Relaxed structures: NaHgF3

One point defect at a time was put into NaHgF3: Na vacancy; Na-on-Hg antisite. The perfect cell has 40 atoms. Its lattice was held, and the atoms relaxed.

NaHgF3 (R3c), relaxed in r2SCAN:
{"group": "R3c", "cell": {"a": 5.849, "c": 14.881}, "sites": [["F", "18b", 0.0424, 0.37, 0.5622], ["Hg", "6a", 0, 0, 0.2835], ["Na", "6a", 0, 0, 0.0008]]}

NaHgF3 (R3c), relaxed in r2SCAN+D4:
{"group": "R3c", "cell": {"a": 5.84, "c": 14.753}, "sites": [["F", "18b", 0.0436, 0.3697, 0.5625], ["Hg", "6a", 0, 0, 0.2824], ["Na", "6a", 0, 0, 0.0011]]}

A neutral Na vacancy in NaHgF3 (R3c), 40-atom cell, relaxed in r2SCAN:
{"group": "R3", "cell": {"a": 11.697, "c": 14.881}, "sites": [["F", "9b", 0.0024, 0.6487, 0.6052], ["F", "9b", 0.0128, 0.8456, 0.1214], ["F", "9b", 0.0181, 0.83, 0.439], ["F", "9b", 0.0189, 0.1996, 0.9412], ["F", "9b", 0.0237, 0.3369, 0.4376], ["F", "9b", 0.1499, 0.0058, 0.6008], ["F", "9b", 0.1637, 0.684, 0.4342], ["F", "9b", 0.1754, 0.4868, 0.9424], ["Hg", "3a", 0, 0, 0.2035], ["Hg", "3a", 0, 0, 0.7118], ["Hg", "9b", 0.1653, 0.3336, 0.0451], ["Hg", "9b", 0.1665, 0.8328, 0.5464], ["Na", "3a", 0, 0, 0.4959], ["Na", "9b", 0.0008, 0.5015, 0.996], ["Na", "9b", 0.0038, 0.5018, 0.4983]]}

A neutral Na vacancy in NaHgF3 (R3c), 40-atom cell, relaxed in PBEsol:
{"group": "R3", "cell": {"a": 11.712, "c": 15.133}, "sites": [["F", "9b", 0.0005, 0.3545, 0.1046], ["F", "9b", 0.0073, 0.6519, 0.6071], ["F", "9b", 0.0153, 0.8259, 0.4403], ["F", "9b", 0.0159, 0.2013, 0.9401], ["F", "9b", 0.0166, 0.8467, 0.1243], ["F", "9b", 0.1479, 0.0019, 0.6022], ["F", "9b", 0.1675, 0.6858, 0.4351], ["F", "9b", 0.178, 0.487, 0.9438], ["Hg", "3a", 0, 0, 0.2043], ["Hg", "3a", 0, 0, 0.7088], ["Hg", "9b", 0.0002, 0.5003, 0.2091], ["Hg", "9b", 0.0027, 0.5002, 0.7092], ["Na", "3a", 0, 0, 0.4955], ["Na", "9b", 0.0012, 0.5015, 0.9949], ["Na", "9b", 0.0038, 0.5019, 0.4978]]}

A neutral Na vacancy in NaHgF3 (R3c), 40-atom cell, relaxed in r2SCAN+D4:
{"group": "R3", "cell": {"a": 11.68, "c": 14.753}, "sites": [["F", "9b", 0.0006, 0.6477, 0.6045], ["F", "9b", 0.011, 0.845, 0.1197], ["F", "9b", 0.0187, 0.831, 0.4389], ["F", "9b", 0.0199, 0.1985, 0.9418], ["F", "9b", 0.0244, 0.3376, 0.4377], ["F", "9b", 0.1502, 0.0063, 0.6007], ["F", "9b", 0.1628, 0.6837, 0.4341], ["F", "9b", 0.1749, 0.487, 0.9418], ["Hg", "3a", 0, 0, 0.2026], ["Hg", "3a", 0, 0, 0.7131], ["Hg", "9b", 0.1658, 0.3346, 0.046], ["Hg", "9b", 0.1666, 0.8324, 0.5481], ["Na", "3a", 0, 0, 0.4959], ["Na", "9b", 0.0008, 0.5013, 0.9961], ["Na", "9b", 0.0038, 0.5016, 0.4982]]}

A neutral Na-on-Hg antisite in NaHgF3 (R3c), 40-atom cell, spin-polarized, relaxed in r2SCAN:
{"group": "R3", "cell": {"a": 11.697, "c": 14.881}, "sites": [["F", "9b", 0.0049, 0.6537, 0.6051], ["F", "9b", 0.0179, 0.1789, 0.9362], ["F", "9b", 0.0182, 0.8593, 0.1117], ["F", "9b", 0.0202, 0.3404, 0.4392], ["F", "9b", 0.0249, 0.8357, 0.4385], ["F", "9b", 0.1499, 0.0044, 0.6019], ["F", "9b", 0.1621, 0.683, 0.4339], ["F", "9b", 0.1713, 0.474, 0.9472], ["Hg", "3a", 0, 0, 0.7135], ["Hg", "9b", 0.164, 0.3349, 0.5448], ["Hg", "9b", 0.1666, 0.3337, 0.0457], ["Na", "3a", 0, 0, 0.0072], ["Na", "3a", 0, 0, 0.2191], ["Na", "3a", 0, 0, 0.4971], ["Na", "9b", 0.0016, 0.5003, 0.9959], ["Na", "9b", 0.1638, 0.8252, 0.832]]}

A neutral Na-on-Hg antisite in NaHgF3 (R3c), 40-atom cell, spin-polarized, relaxed in PBEsol (doubtful):
{"group": "R3", "cell": {"a": 11.712, "c": 15.133}, "sites": [["F", "9b", 0.0069, 0.656, 0.6045], ["F", "9b", 0.0138, 0.1798, 0.9382], ["F", "9b", 0.0194, 0.3367, 0.4417], ["F", "9b", 0.0198, 0.8595, 0.1111], ["F", "9b", 0.0228, 0.8328, 0.4393], ["F", "9b", 0.148, 0.0002, 0.6035], ["F", "9b", 0.1659, 0.6833, 0.4348], ["F", "9b", 0.173, 0.4742, 0.9482], ["Hg", "3a", 0, 0, 0.7091], ["Hg", "9b", 0.0011, 0.5008, 0.7102], ["Hg", "9b", 0.1654, 0.3353, 0.5415], ["Na", "3a", 0, 0, 0.0064], ["Na", "3a", 0, 0, 0.2188], ["Na", "3a", 0, 0, 0.4968], ["Na", "9b", 0.0012, 0.4995, 0.9957], ["Na", "9b", 0.1644, 0.8261, 0.8318]]}

A neutral Na-on-Hg antisite in NaHgF3 (R3c), 40-atom cell, spin-polarized, relaxed in r2SCAN+D4:
{"group": "R3", "cell": {"a": 11.68, "c": 14.753}, "sites": [["F", "9b", 0.0045, 0.6534, 0.6052], ["F", "9b", 0.0179, 0.8594, 0.1122], ["F", "9b", 0.0189, 0.1785, 0.9357], ["F", "9b", 0.0205, 0.3415, 0.4385], ["F", "9b", 0.0254, 0.8364, 0.4383], ["F", "9b", 0.1502, 0.0052, 0.6015], ["F", "9b", 0.1615, 0.6829, 0.4336], ["F", "9b", 0.171, 0.4741, 0.9469], ["Hg", "3a", 0, 0, 0.7145], ["Hg", "9b", 0.1637, 0.335, 0.5457], ["Hg", "9b", 0.1666, 0.3339, 0.0465], ["Na", "3a", 0, 0, 0.0074], ["Na", "3a", 0, 0, 0.2199], ["Na", "3a", 0, 0, 0.4967], ["Na", "9b", 0.0018, 0.5004, 0.9954], ["Na", "9b", 0.1637, 0.8249, 0.8318]]}
